Relaxed crystal structures

LaBiV2O8 (I-4), relaxed in r2SCAN:
{"group": "I-4", "cell": {"a": 5.163, "c": 11.781}, "sites": [["V", "2a", 0, 0, 0], ["V", "2c", 0, 0.5, 0.25], ["La", "2b", 0, 0, 0.5], ["Bi", "2d", 0, 0.5, 0.75], ["O", "8g", 0.2482, 0.1293, 0.0791], ["O", "8g", 0.8627, 0.7477, 0.327]]}

YBiV2O8 (I-4), relaxed in r2SCAN:
{"group": "I-4", "cell": {"a": 5.075, "c": 11.415}, "sites": [["V", "2a", 0, 0, 0], ["V", "2c", 0, 0.5, 0.25], ["Y", "2b", 0, 0, 0.5], ["Bi", "2d", 0, 0.5, 0.75], ["O", "8g", 0.251, 0.1472, 0.0775], ["O", "8g", 0.8638, 0.7515, 0.3314]]}

VO2F (Cc), relaxed in r2SCAN:
{"group": "Cc", "cell": {"a": 9.235, "b": 4.977, "c": 5.327, "beta": 127.53}, "sites": [["V", "4a", 0, 0.2616, 0.945], ["F", "4a", 0.25, 0.1537, 0.2607], ["O", "4a", 0.044, 0.54, 0.8426], ["O", "4a", 0.9577, 0.0469, 0.6792]]}

VO2F (Cc), relaxed in r2SCAN:
{"group": "Cc", "cell": {"a": 8.965, "b": 4.988, "c": 5.161, "beta": 122.59}, "sites": [["V", "4a", 0, 0.2337, 0], ["O", "4a", -0.0004, 0.0377, 0.7019], ["O", "4a", 0.2008, 0.3335, 0.1957], ["F", "4a", 0.4131, 0.0363, 0.6921]]}

VO2F (Cc), relaxed in r2SCAN:
{"group": "Cc", "cell": {"a": 9.112, "b": 5.05, "c": 5.161, "beta": 124.01}, "sites": [["V", "4a", 0, 0.2379, 0.967], ["O", "4a", -0.0021, 0.0303, 0.7082], ["O", "4a", 0.2028, 0.3258, 0.19], ["F", "4a", 0.4179, 0.0369, 0.6948]]}

LiVO3 (R3c), relaxed in PBEsol:
{"group": "R3c", "cell": {"a": 4.941, "c": 13.31}, "sites": [["V", "6a", 0, 0, 0], ["Li", "6a", 0, 0, 0.2768], ["O", "18b", 0.0513, 0.3335, 0.0555]]}

LiVO3 (R3c), relaxed in r2SCAN:
{"group": "R3c", "cell": {"a": 4.941, "c": 13.39}, "sites": [["V", "6a", 0, 0, 0], ["Li", "6a", 0, 0, 0.2771], ["O", "18b", 0.0488, 0.3326, 0.0544]]}

NaVO3 (R3c), relaxed in r2SCAN:
{"group": "R3c", "cell": {"a": 5.278, "c": 13.308}, "sites": [["V", "6a", 0, 0, 0], ["Na", "6a", 0, 0, 0.2478], ["O", "18b", 0.1101, 0.3282, 0.056]]}

KVO3 (Pma2), relaxed in r2SCAN:
{"group": "Pma2", "cell": {"a": 5.718, "b": 5.489, "c": 5.209}, "sites": [["K", "2c", 0.25, 0.2793, 0.02], ["V", "2c", 0.25, 0.828, 0.5033], ["O", "2c", 0.25, 0.8042, 0.1864], ["O", "2c", 0.25, 0.5557, 0.6231], ["O", "2a", 0, 0, 0.6122]]}

LiVO3 (P21/c), relaxed in r2SCAN:
{"group": "P2_1/c", "cell": {"a": 9.961, "b": 9.007, "c": 5.622, "beta": 111.35}, "sites": [["Li", "4e", 0.248, 0.6556, 0.2196], ["Li", "4e", 0.252, -0.0128, 0.2383], ["V", "4e", 0.0525, 0.3399, 0.301], ["V", "4e", 0.552, 0.8401, 0.2449], ["O", "4e", 0.8736, 0.3405, 0.188], ["O", "4e", 0.1147, 0.5064, 0.2917], ["O", "4e", 0.1197, 0.2922, 0.6305], ["O", "4e", 0.3736, 0.8496, 0.1352], ["O", "4e", 0.6255, 0.9964, 0.3808], ["O", "4e", 0.6079, 0.6985, 0.4829]]}
